Relaxed structures from a DFT study of interstitial H near the interface of Al2O3 on Al0.25Ga0.75N(0001)

They can include metastable forms and reference structures, such as a clean host or a free molecule. Learned potentials proposed many of the starting structures, and made any amorphous part.

A periodic cell (Al71Ga56H5N75O79, charge +1), relaxed in r2SCAN:
286
Lattice="11.4785 0 0 -0.4415 11.47 0 -0.3357 -0.4538 23.5157" pbc="T T T"
N 3.492 0.887 0.005
N 5.574 3.178 0.04
N 8.714 2.403 0.135
N 2.528 4.001 0.112
N 10.945 4.799 0.096
N 7.839 5.496 0.065
N 0.797 10.093 0.078
N 0.35 1.677 0.216
N 4.708 6.289 0.199
N 6.912 8.588 0.177
N 3.947 9.325 0.247
N 6.525 0.162 0.3
N 1.736 7.074 0.265
N 10.037 7.837 0.314
N 9.112 10.921 0.346
Al 5.17 1.461 0.717
Ga 2.191 2.183 0.695
Ga 10.46 3.019 0.717
Ga 7.341 3.723 0.676
Ga 2.576 10.625 0.735
Al 8.263 0.73 0.85
Ga 4.319 4.465 0.758
Ga 1.215 5.249 0.789
Ga 9.566 5.996 0.796
Ga 6.532 6.758 0.772
Al 3.485 7.571 0.836
Ga 0.351 8.334 0.822
Al 5.661 9.834 0.848
Ga 10.952 11.333 0.816
Ga 8.655 9.071 0.871
N 8.205 0.701 2.73
N 5.159 1.395 2.667
N 2.164 2.176 2.677
N 10.493 2.989 2.677
N 7.39 3.727 2.682
N 4.311 4.49 2.723
N 6.512 6.792 2.731
N 3.391 7.558 2.728
N 5.659 9.892 2.74
N 2.568 10.67 2.702
N 1.233 5.297 2.751
N 9.604 6.014 2.757
N 0.388 8.28 2.768
N 8.706 9.062 2.789
N 10.935 11.37 2.823
Al 6.478 0.187 3.332
Al 3.44 0.934 3.328
Ga 0.377 1.777 3.268
Ga 8.722 2.483 3.342
Ga 5.632 3.195 3.314
Ga 2.551 3.983 3.338
Ga 4.746 6.28 3.348
Ga 3.876 9.356 3.342
Ga 0.862 10.056 3.315
Ga 9.061 10.867 3.291
Ga 10.942 4.758 3.374
Ga 7.824 5.501 3.352
Al 1.683 7.03 3.369
Ga 10.062 7.798 3.371
Ga 6.934 8.565 3.398
N 6.513 0.178 5.235
Ga 11.347 -0.089 5.279
N 3.394 0.894 5.251
N 0.313 1.749 5.263
N 8.785 2.472 5.305
N 5.642 3.211 5.276
N 2.538 3.971 5.295
N 10.925 4.701 5.338
N 7.81 5.542 5.308
N 4.79 6.312 5.308
N 1.659 7.037 5.271
N 10.034 7.84 5.325
N 3.832 9.387 5.297
N 0.833 10.111 5.298
N 9.113 10.824 5.278
N 6.983 8.558 5.351
Ga 8.268 0.691 5.922
Ga 5.171 1.431 5.903
Ga 2.103 2.19 5.95
Ga 7.412 3.733 5.916
Ga 4.319 4.505 5.89
Ga 9.603 6.022 5.92
Al 6.527 6.801 5.908
Ga 3.427 7.578 5.917
Ga 0.34 8.317 5.944
Al 8.727 9.071 5.924
Ga 5.629 9.866 5.913
Al 2.551 10.634 5.928
Al 10.496 2.96 5.953
Ga 1.221 5.252 5.951
H 0.217 -0.045 7.177
N 4.278 4.494 7.831
N 6.542 6.806 7.795
N 8.765 9.103 7.818
N 2.566 10.602 7.831
N 8.298 0.702 7.879
N 5.161 1.442 7.853
N 2.059 2.227 7.928
N 10.512 2.898 7.865
N 7.449 3.694 7.87
N 1.257 5.222 7.927
N 9.624 6.015 7.862
N 3.438 7.622 7.869
N 0.357 8.317 7.892
N 5.594 9.875 7.86
N -0.012 -0.052 8.163
Ga 5.636 3.234 8.444
Ga 4.767 6.298 8.418
Ga 6.968 8.614 8.444
Ga 6.505 0.192 8.508
Ga 3.401 0.92 8.528
Al 8.758 2.447 8.475
Al 2.585 3.972 8.487
Ga 10.911 4.727 8.516
Ga 7.846 5.521 8.473
Ga 1.69 7.042 8.516
Ga 10.064 7.792 8.519
Al 3.871 9.374 8.477
Ga 9.168 10.871 8.528
Al 0.354 1.753 8.631
Ga 0.875 10.033 8.636
N 4.778 6.28 10.335
N 8.789 2.464 10.357
N 5.613 3.27 10.378
N 2.664 3.98 10.395
N 7.822 5.535 10.419
N 6.952 8.698 10.375
N 3.866 9.415 10.373
N 6.47 0.206 10.466
N 3.373 0.888 10.495
N 0.315 1.701 10.547
N 10.883 4.698 10.484
N 1.702 7.027 10.487
N 10.072 7.761 10.462
N 9.224 10.884 10.464
N 0.873 10.029 10.566
Ga 7.414 3.715 10.926
Ga 1.245 5.198 10.903
Ga 5.134 1.516 11.043
Al 4.395 4.564 10.993
Ga 6.514 6.863 10.966
Ga 3.506 7.596 10.984
Ga 8.757 9.105 11.021
Al 5.609 9.906 10.997
Ga 8.285 0.686 11.084
Ga 2.105 2.238 11.106
Al 10.459 2.941 11.08
Al 2.577 10.598 11.148
Ga -0.051 -0.182 11.221
Ga 9.546 6.01 11.186
Ga 0.349 8.241 11.181
H 8.308 0.682 12.616
O 4.756 4.768 12.749
O 1.174 4.994 12.729
O 6.615 7.343 12.729
O 5.354 9.902 12.735
O 7.347 3.367 12.757
O 3.885 7.476 12.784
O 9.083 8.959 12.837
O 4.74 2.031 12.857
O 10.408 2.985 12.895
O 2.611 10.792 12.934
O 1.881 2.434 13.012
O 9.017 6.104 13.014
O -0.237 10.734 13.014
O 0.245 7.873 13.069
Al 5.702 3.394 13.634
Al 8.171 7.643 13.571
Al 0.517 3.576 13.694
Al 5.337 8.284 13.706
Al 8.761 2.851 13.771
Al 4 6.028 13.811
Al 0.849 6.372 13.802
Al 4.192 10.728 13.843
Al 3.329 2.176 14.008
Al 10.585 9.192 13.975
Al 1.153 11.166 14.213
O 8.696 1.276 14.633
O -0.351 5.34 14.604
O 2.418 6.17 14.665
O 5.55 0.406 14.825
O 4.157 3.557 14.847
Al 9.346 5.698 14.806
O 6.977 8.558 14.763
O 5.117 6.769 14.923
O 4.261 9.3 14.874
O 3.097 0.706 15.021
O 9.617 7.596 14.994
O 0.444 0.807 15.078
O 6.701 2.914 15.089
O 9.04 3.949 15.074
O 0.758 9.653 15.133
O 9.482 10.192 15.136
Al 10.173 0.446 15.275
Al 7.051 1.088 15.448
O 0.878 3.358 15.422
O 7.537 5.852 15.527
Al 8.005 9.548 15.859
Al 6.52 7.231 16.02
Al 7.506 4.141 16.191
Al -0.105 4.744 16.346
Al 4.514 0.762 16.364
Al 2.363 6.359 16.433
O 7.267 11.015 16.425
Al 0.559 1.933 16.567
Al 4.353 3.875 16.592
Al 4.04 9.034 16.564
O 2.525 8.107 16.744
O 10.313 1.283 16.798
O 9.756 5.692 16.829
Al 1 9.117 16.783
O 0.743 6.155 16.881
Al 9.658 7.474 16.913
O 6.151 1.35 17.047
O 7.996 8.168 16.99
O 3.817 2.279 17.134
O 5.934 4.434 17.229
O 5.318 7.948 17.229
O 3.27 5.122 17.303
O 10.816 8.78 17.305
O 3.957 10.666 17.304
O -0.206 3.416 17.564
O 8.487 3.707 17.68
Al 7.158 0.301 17.946
O 1.518 1.337 18.011
Al 9.608 2.389 17.964
O 1.575 9.814 18.371
Al 9.079 5.252 18.564
O 8.482 1.114 18.669
Al 3.26 2.238 18.81
O 9.729 7.119 18.873
Al 5.069 7.584 18.949
Al 5.889 4.55 19.048
Al 10.278 9.213 18.974
Al 1.521 -0.079 19.108
O 5.9 10.712 19.1
O 2.105 3.598 19.223
Al 2.924 5.228 19.245
O 8.683 10.023 19.217
Al 4.085 10.573 19.218
O -0.631 10.927 19.183
Al 0.279 3.358 19.342
O 4.649 5.922 19.315
O 3.745 8.733 19.276
O 1.685 6.57 19.361
O 3.4 0.53 19.48
O 10.554 2.063 19.493
O 4.787 3.195 19.526
O 10.64 4.841 19.518
Al 1.946 8.372 19.529
Al 9.847 0.391 19.568
O 7.523 5.132 19.576
Al -0.177 6.579 19.694
Al 7.108 9.609 19.727
O 6.498 8.015 19.81
O 0.117 8.438 19.959
O 1.578 -0.34 21.027
O 6.699 1.979 21.214
O 0.54 3.515 21.224
O 3.033 5.047 21.176
O 3.986 10.531 21.196
O 9.294 0.525 21.299
O 3.402 2.207 21.429
Al 5.218 2.85 21.4
O 5.787 4.672 21.424
O 2.041 8.591 21.354
Al 3.184 0.38 21.535
O 8.921 3.766 21.465
Al 7.581 5.046 21.503
O 10.826 6.295 21.46
O 7.233 9.675 21.503
O 8.014 6.84 21.603
O 4.819 7.555 21.596
O 10.02 9.2 21.633
Al 0.466 9.521 21.623
Al 8.322 2.037 21.749
Al 2.234 3.557 21.74
Al 10.584 4.468 21.683
Al 6.619 7.988 21.744
Al 4.463 5.81 21.842
Al 3.67 8.919 21.893
Al 9.625 7.457 22
Al 8.744 10.395 22.031
H 0.005 1.176 22.709
H 6.202 -0.312 22.789
H 1.373 6.635 22.759

A periodic cell (Al71Ga56H5N75O79, charge +1), relaxed in r2SCAN:
286
Lattice="11.4785 0 0 -0.4415 11.47 0 -0.3357 -0.4538 23.5157" pbc="T T T"
N 3.497 0.892 0.015
N 5.584 3.185 0.034
N 8.728 2.404 0.149
N 2.534 4.007 0.117
N 10.952 4.799 0.114
N 7.848 5.5 0.066
N 0.807 10.095 0.065
N 0.359 1.686 0.193
N 4.717 6.293 0.198
N 6.929 8.596 0.182
N 6.545 0.169 0.306
N 1.737 7.085 0.274
N 10.046 7.847 0.33
N 3.954 9.332 0.254
N 9.12 10.925 0.332
Al 5.186 1.465 0.71
Ga 2.184 2.187 0.708
Ga 10.479 3.011 0.743
Ga 7.355 3.725 0.678
Ga 2.571 10.628 0.749
Ga 4.327 4.468 0.757
Ga 1.223 5.258 0.797
Ga 9.574 6.003 0.806
Ga 6.544 6.767 0.773
Al 3.49 7.573 0.832
Ga 0.359 8.356 0.847
Al 5.676 9.842 0.844
Ga 10.962 11.344 0.801
Al 8.29 0.725 0.875
Ga 8.672 9.096 0.896
N 5.186 1.402 2.657
N 2.152 2.178 2.688
N 10.521 2.972 2.704
N 7.406 3.732 2.684
N 4.318 4.493 2.722
N 6.526 6.803 2.733
N 3.399 7.556 2.723
N 5.675 9.898 2.733
N 2.563 10.675 2.723
N 8.249 0.688 2.758
N 1.241 5.309 2.756
N 9.617 6.017 2.766
N 0.398 8.312 2.795
N 8.731 9.094 2.818
N 10.955 11.374 2.753
Al 6.51 0.19 3.325
Al 3.456 0.954 3.296
Ga 0.371 1.703 3.345
Ga 8.741 2.481 3.345
Ga 5.646 3.202 3.305
Ga 2.551 3.982 3.33
Ga 7.835 5.507 3.348
Ga 4.756 6.284 3.34
Ga 3.89 9.356 3.304
Ga 10.954 4.748 3.372
Al 1.685 7.047 3.367
Ga 10.073 7.809 3.376
Ga 6.958 8.581 3.394
Ga 0.815 10.118 3.38
Ga 9.168 10.894 3.384
N 6.53 0.183 5.232
N 3.431 0.931 5.21
N 0.322 1.716 5.319
N 8.792 2.479 5.312
N 5.656 3.228 5.269
N 2.546 3.982 5.292
N 10.932 4.702 5.341
N 7.816 5.551 5.308
N 4.798 6.317 5.305
N 1.665 7.041 5.275
N 10.045 7.842 5.337
N 3.876 9.37 5.259
N 9.184 10.838 5.35
N 6.999 8.563 5.353
N 0.862 10.135 5.352
Al 2.63 10.651 5.773
Ga -0.078 -0.088 5.942
Ga 8.292 0.686 5.909
Ga 5.197 1.449 5.88
Ga 2.108 2.198 5.926
Al 10.511 2.955 5.946
Ga 7.424 3.74 5.907
Ga 4.324 4.511 5.879
Ga 1.224 5.256 5.942
Ga 9.609 6.022 5.907
Al 6.532 6.808 5.9
Ga 3.433 7.579 5.897
Ga 0.355 8.334 5.923
Al 8.739 9.084 5.924
Ga 5.651 9.87 5.897
N 2.694 10.711 7.713
H 1.683 10.837 7.662
N 5.192 1.478 7.837
N 4.267 4.502 7.826
N 6.525 6.811 7.793
N 8.743 9.094 7.83
N -0.056 -0.073 7.935
N 8.278 0.712 7.876
N 2.061 2.225 7.919
N 10.506 2.887 7.864
N 7.447 3.703 7.865
N 1.245 5.224 7.925
N 9.605 5.984 7.855
N 3.412 7.632 7.858
N 0.312 8.276 7.892
N 5.564 9.885 7.853
Ga 5.643 3.261 8.437
Ga 4.75 6.304 8.409
Ga 6.942 8.619 8.44
Ga 6.496 0.2 8.498
Ga 3.458 1.02 8.527
Al 8.749 2.452 8.465
Al 2.571 3.977 8.476
Ga 10.905 4.707 8.509
Ga 7.825 5.519 8.468
Ga 1.676 7.036 8.519
Ga 9.997 7.737 8.513
Al 3.852 9.362 8.465
Ga 9.136 10.89 8.505
Al 0.337 1.686 8.562
Ga 0.419 9.936 8.754
N 8.772 2.463 10.35
N 4.755 6.286 10.329
N 5.598 3.275 10.374
N 2.649 3.978 10.388
N 7.8 5.537 10.418
N 6.921 8.704 10.373
N 3.828 9.423 10.351
N 6.449 0.209 10.457
N 3.363 0.892 10.476
N 0.298 1.675 10.509
N 10.869 4.694 10.481
N 1.681 7.028 10.489
N 10.046 7.753 10.46
N 9.207 10.88 10.451
N 0.808 10.027 10.579
Ga 7.4 3.715 10.923
Ga 1.23 5.192 10.899
Ga 5.125 1.521 11.043
Al 4.38 4.566 10.989
Ga 6.491 6.867 10.965
Ga 3.485 7.6 10.981
Ga 8.728 9.104 11.018
Al 5.579 9.914 10.991
Ga 8.263 0.687 11.073
Ga 2.081 2.235 11.084
Al 10.449 2.931 11.057
Al 2.545 10.605 11.117
Ga 9.524 5.997 11.189
Ga 0.316 8.206 11.211
Ga -0.103 -0.154 11.259
H 8.301 0.661 12.605
O 4.747 4.769 12.745
O 1.17 4.991 12.725
O 6.597 7.355 12.725
O 5.312 9.917 12.726
O 4.727 2.026 12.85
O 7.335 3.358 12.75
O 3.871 7.484 12.777
O 9.071 8.955 12.831
O 10.401 2.973 12.877
O 2.573 10.782 12.903
O 1.866 2.425 12.994
O 9 6.104 13.014
O -0.267 10.732 13.023
O 0.232 7.862 13.079
Al 5.691 3.389 13.634
Al 8.153 7.643 13.57
Al 0.503 3.573 13.685
Al 5.319 8.304 13.705
Al 8.754 2.849 13.763
Al 3.998 6.036 13.803
Al 0.847 6.361 13.811
Al 4.15 10.751 13.846
Al 3.313 2.173 13.998
Al 10.563 9.177 13.994
Al 1.138 11.154 14.207
O 8.693 1.273 14.621
O -0.362 5.325 14.591
O 2.42 6.166 14.659
O 5.553 0.407 14.822
O 4.149 3.545 14.841
Al 9.338 5.699 14.808
O 6.967 8.568 14.759
O 5.108 6.782 14.916
O 4.239 9.314 14.87
O 3.111 0.674 14.985
O 9.617 7.602 14.988
O 0.446 0.801 15.079
O 6.696 2.914 15.085
O 9.03 3.949 15.063
O 0.745 9.641 15.127
O 9.471 10.193 15.138
Al 10.17 0.447 15.273
Al 7.052 1.088 15.447
O 0.878 3.353 15.41
O 7.528 5.855 15.516
Al 7.995 9.551 15.863
Al 6.513 7.235 16.017
Al 7.5 4.142 16.188
Al -0.107 4.744 16.339
Al 4.524 0.761 16.366
Al 2.366 6.362 16.428
O 7.266 11.02 16.427
Al 0.557 1.935 16.568
Al 4.35 3.871 16.589
Al 4.036 9.039 16.564
O 2.524 8.109 16.737
O 10.309 1.293 16.789
O 9.752 5.694 16.814
O 0.738 6.168 16.847
Al 0.994 9.112 16.782
Al 9.656 7.476 16.919
O 6.155 1.356 17.046
O 7.99 8.164 16.982
O 3.812 2.273 17.125
O 5.931 4.433 17.225
O 5.315 7.952 17.224
O 3.266 5.119 17.294
O 10.809 8.787 17.304
O 3.959 10.67 17.303
O -0.199 3.419 17.557
O 8.489 3.711 17.672
Al 7.16 0.307 17.95
O 1.518 1.33 18.001
Al 9.609 2.394 17.963
O 1.573 9.812 18.366
Al 9.08 5.255 18.562
O 8.487 1.12 18.666
Al 3.265 2.238 18.809
O 9.728 7.119 18.863
Al 5.071 7.587 18.947
Al 10.28 9.219 18.979
Al 1.525 -0.079 19.106
Al 5.891 4.552 19.051
O 5.902 10.715 19.099
O 2.107 3.597 19.215
Al 2.926 5.227 19.246
O 8.682 10.027 19.206
Al 4.087 10.576 19.223
O -0.629 10.931 19.185
Al 0.28 3.369 19.343
O 4.649 5.924 19.306
O 1.684 6.567 19.349
O 3.746 8.736 19.267
O 3.402 0.532 19.475
O 10.56 2.068 19.487
O 4.789 3.194 19.522
O 10.644 4.848 19.502
Al 1.948 8.37 19.527
Al 9.85 0.398 19.569
O 7.527 5.132 19.573
Al -0.181 6.58 19.698
Al 7.11 9.61 19.725
O 6.502 8.015 19.805
O 0.12 8.435 19.955
O 1.585 -0.342 21.024
O 6.711 1.989 21.216
O 0.545 3.528 21.223
O 3.039 5.048 21.173
O 3.986 10.534 21.195
O 9.296 0.529 21.295
O 2.049 8.587 21.349
O 3.406 2.209 21.429
Al 5.226 2.853 21.407
O 5.793 4.677 21.417
Al 3.184 0.382 21.545
O 8.93 3.769 21.47
Al 7.589 5.049 21.507
O 10.822 6.293 21.463
O 7.235 9.679 21.497
O 8.022 6.844 21.604
O 4.825 7.561 21.596
O 10.021 9.199 21.624
Al 0.474 9.519 21.626
Al 2.238 3.561 21.748
Al 10.589 4.468 21.709
Al 6.628 7.993 21.749
Al 8.331 2.038 21.764
Al 4.469 5.814 21.844
Al 3.672 8.923 21.9
Al 9.63 7.462 22.016
Al 8.747 10.397 22.027
H 0.012 1.207 22.687
H 6.243 -0.301 22.796
H 1.361 6.652 22.769

A periodic cell (Al71Ga56H5N75O79, net moment 1 μB), relaxed in r2SCAN:
286
Lattice="11.4785 0 0 -0.4415 11.47 0 -0.3357 -0.4538 23.5157" pbc="T T T"
N 3.485 0.891 0.013
N 5.571 3.179 0.03
N 8.712 2.401 0.141
N 2.522 4.005 0.118
N 10.94 4.802 0.099
N 7.837 5.498 0.061
N 0.798 10.096 0.055
N 0.348 1.688 0.188
N 4.707 6.296 0.194
N 6.915 8.597 0.182
N 6.527 0.168 0.312
N 1.73 7.09 0.266
N 10.036 7.85 0.321
N 3.943 9.334 0.253
N 9.106 10.925 0.323
Al 5.166 1.462 0.725
Ga 2.174 2.184 0.717
Ga 10.463 3.015 0.732
Ga 7.34 3.723 0.681
Ga 4.319 4.47 0.755
Ga 1.209 5.265 0.787
Ga 9.563 6.006 0.803
Ga 6.533 6.767 0.776
Al 3.481 7.577 0.838
Ga 0.349 8.36 0.846
Ga 2.56 10.629 0.758
Ga 10.949 11.342 0.793
Al 8.275 0.723 0.874
Ga 8.661 9.096 0.895
Al 5.66 9.841 0.857
N 5.158 1.395 2.673
N 2.139 2.178 2.695
N 10.494 2.984 2.683
N 7.381 3.731 2.68
N 4.313 4.497 2.711
N 1.221 5.323 2.737
N 6.515 6.803 2.731
N 3.39 7.565 2.726
N 5.655 9.896 2.742
N 2.546 10.678 2.722
N 10.938 11.372 2.733
N 8.229 0.687 2.752
N 9.599 6.022 2.757
N 0.385 8.319 2.786
N 8.716 9.095 2.811
Al 6.493 0.186 3.338
Al 3.429 0.942 3.339
Ga 0.335 1.705 3.318
Ga 8.718 2.482 3.343
Ga 5.625 3.195 3.317
Ga 2.537 4.002 3.306
Ga 4.745 6.288 3.345
Ga 3.864 9.369 3.343
Ga 10.938 4.755 3.367
Ga 7.821 5.504 3.352
Al 1.673 7.059 3.365
Ga 10.062 7.813 3.376
Ga 6.945 8.582 3.402
Ga 0.802 10.126 3.393
Ga 9.155 10.895 3.384
N 6.513 0.174 5.238
N 2.532 4.026 5.247
N 3.377 0.919 5.274
N 0.262 1.731 5.263
N 8.757 2.481 5.3
N 5.626 3.208 5.279
N 10.916 4.716 5.329
N 7.802 5.542 5.307
N 4.792 6.316 5.303
N 1.658 7.06 5.263
N 10.033 7.845 5.328
N 3.842 9.392 5.294
N 0.827 10.143 5.342
N 9.168 10.84 5.338
N 6.989 8.559 5.354
Ga 2.036 2.252 5.841
Ga 11.386 -0.067 5.944
Ga 8.281 0.682 5.917
Ga 5.168 1.422 5.913
Al 10.472 2.973 5.934
Ga 7.394 3.733 5.917
Ga 4.306 4.507 5.875
Ga 1.206 5.285 5.937
Ga 9.595 6.033 5.914
Al 6.526 6.804 5.904
Ga 3.426 7.583 5.909
Ga 0.343 8.345 5.937
Al 8.734 9.089 5.925
Ga 5.635 9.864 5.916
Al 2.555 10.633 5.934
N 1.72 2.562 7.745
N 10.406 2.944 7.844
N 4.254 4.472 7.822
N 6.536 6.796 7.794
N 8.764 9.098 7.822
N 2.618 10.494 7.829
N -0.034 -0.024 7.908
N 8.328 0.695 7.879
N 5.261 1.392 7.863
N 7.402 3.699 7.874
N 1.212 5.324 7.915
N 9.603 6.026 7.857
N 3.449 7.58 7.864
N 0.342 8.356 7.888
N 5.61 9.849 7.871
H 2.432 1.859 8.124
Ga 4.771 6.269 8.41
Ga 6.985 8.596 8.443
Ga 6.584 0.149 8.516
Al 0.216 1.737 8.527
Al 8.707 2.455 8.466
Ga 5.605 3.205 8.454
Al 2.525 4.091 8.461
Ga 10.891 4.739 8.493
Ga 7.837 5.513 8.466
Ga 1.671 7.104 8.511
Ga 10.065 7.797 8.504
Al 3.9 9.298 8.484
Ga 0.832 10.121 8.547
Ga 9.226 10.876 8.493
Ga 3.632 0.682 8.656
N 4.782 6.252 10.332
N 8.784 2.455 10.353
N 5.612 3.243 10.393
N 2.656 3.968 10.366
N 7.823 5.522 10.418
N 6.96 8.675 10.38
N 3.882 9.376 10.384
N 9.245 10.869 10.441
N 6.505 0.176 10.484
N 0.318 1.683 10.476
N 10.881 4.692 10.472
N 1.703 7.024 10.488
N 10.076 7.75 10.454
N 0.877 10.04 10.516
N 3.45 0.817 10.614
Ga 7.414 3.706 10.925
Ga 1.236 5.192 10.889
Ga 2.12 2.196 11.035
Al 10.468 2.929 11.046
Al 4.39 4.539 10.985
Ga 6.515 6.845 10.964
Ga 3.51 7.562 10.987
Ga 8.766 9.096 11.002
Al 5.621 9.88 11.006
Ga 8.319 0.667 11.075
Ga 5.189 1.49 11.101
Ga -0.037 -0.189 11.186
Ga 9.548 6.003 11.174
Ga 0.349 8.25 11.152
Al 2.579 10.536 11.181
H 8.37 0.673 12.608
O 4.753 4.754 12.742
O 1.178 4.987 12.721
O 6.608 7.319 12.731
O 5.351 9.877 12.745
O 7.355 3.362 12.763
O 3.88 7.447 12.791
O 9.075 8.952 12.826
O 4.771 2.03 12.896
O 10.425 2.968 12.871
O 1.896 2.421 12.97
O 9.016 6.098 13.008
O -0.235 10.723 12.994
O 2.596 10.714 12.972
O 0.241 7.872 13.053
Al 5.71 3.404 13.642
Al 8.167 7.634 13.56
Al 0.538 3.55 13.661
Al 5.33 8.255 13.708
Al 8.783 2.843 13.752
Al 3.99 5.997 13.819
Al 0.845 6.369 13.787
Al 4.19 10.696 13.854
Al 3.33 2.183 13.998
Al 10.58 9.186 13.953
Al 1.15 11.149 14.202
O 8.69 1.276 14.629
O -0.355 5.349 14.601
O 2.406 6.163 14.667
O 5.55 0.378 14.831
O 4.14 3.582 14.846
Al 9.343 5.694 14.798
O 6.972 8.542 14.76
O 5.113 6.74 14.927
O 4.264 9.271 14.886
O 3.095 0.715 15.012
O 9.607 7.593 14.989
O 0.44 0.799 15.058
O 6.683 2.911 15.104
O 9.04 3.94 15.061
O 0.748 9.646 15.133
O 9.476 10.186 15.12
Al 10.169 0.438 15.263
Al 7.045 1.082 15.444
O 0.877 3.348 15.397
O 7.535 5.84 15.523
Al 8.003 9.535 15.848
Al 6.516 7.217 16.02
Al 7.507 4.133 16.191
Al -0.108 4.736 16.33
Al 4.51 0.756 16.361
Al 2.355 6.351 16.434
O 7.271 11.005 16.417
Al 0.561 1.924 16.55
Al 4.357 3.878 16.593
Al 4.034 9.022 16.576
O 2.514 8.099 16.746
O 10.315 1.275 16.784
O 9.752 5.687 16.82
Al 0.992 9.114 16.782
O 0.74 6.136 16.893
Al 9.653 7.469 16.91
O 6.151 1.337 17.045
O 7.99 8.16 16.986
O 3.823 2.28 17.13
O 5.937 4.433 17.238
O 5.315 7.934 17.229
O 3.273 5.123 17.304
O 10.808 8.777 17.303
O 3.951 10.661 17.301
O -0.202 3.406 17.546
O 8.492 3.7 17.674
Al 7.164 0.288 17.939
O 1.518 1.322 17.988
Al 9.615 2.382 17.952
O 1.571 9.811 18.367
Al 9.08 5.248 18.559
O 8.487 1.11 18.654
Al 3.269 2.238 18.81
O 9.726 7.117 18.866
Al 5.068 7.579 18.952
Al 10.273 9.206 18.977
Al 1.52 -0.081 19.101
Al 5.89 4.548 19.061
O 5.899 10.705 19.092
O 2.103 3.592 19.207
Al 2.923 5.221 19.247
O 8.677 10.02 19.203
Al 4.083 10.574 19.219
O -0.634 10.921 19.18
Al 0.279 3.362 19.333
O 4.646 5.919 19.319
O 3.744 8.732 19.26
O 1.687 6.565 19.363
O 3.4 0.531 19.47
O 10.561 2.059 19.48
O 4.784 3.192 19.528
O 10.643 4.84 19.497
Al 1.946 8.368 19.526
Al 9.846 0.391 19.563
O 7.528 5.129 19.574
Al -0.18 6.575 19.691
Al 7.106 9.601 19.721
O 6.499 8.006 19.806
O 0.119 8.431 19.952
O 1.578 -0.34 21.017
O 6.701 1.985 21.209
O 0.54 3.523 21.216
O 3.034 5.038 21.174
O 3.98 10.533 21.191
O 9.286 0.526 21.287
O 2.046 8.591 21.345
O 3.395 2.205 21.426
Al 5.217 2.849 21.415
O 5.787 4.675 21.415
Al 3.177 0.38 21.548
O 8.922 3.763 21.463
Al 7.584 5.048 21.511
O 10.813 6.29 21.453
O 7.225 9.677 21.492
O 8.013 6.843 21.604
O 4.816 7.562 21.592
O 10.012 9.199 21.612
Al 0.469 9.52 21.623
Al 10.582 4.465 21.698
Al 8.32 2.035 21.76
Al 2.229 3.555 21.753
Al 4.462 5.814 21.841
Al 6.619 7.993 21.754
Al 3.666 8.925 21.905
Al 9.623 7.46 22.01
Al 8.737 10.395 22.022
H 0.01 1.212 22.682
H 6.218 -0.302 22.802
H 1.36 6.664 22.761
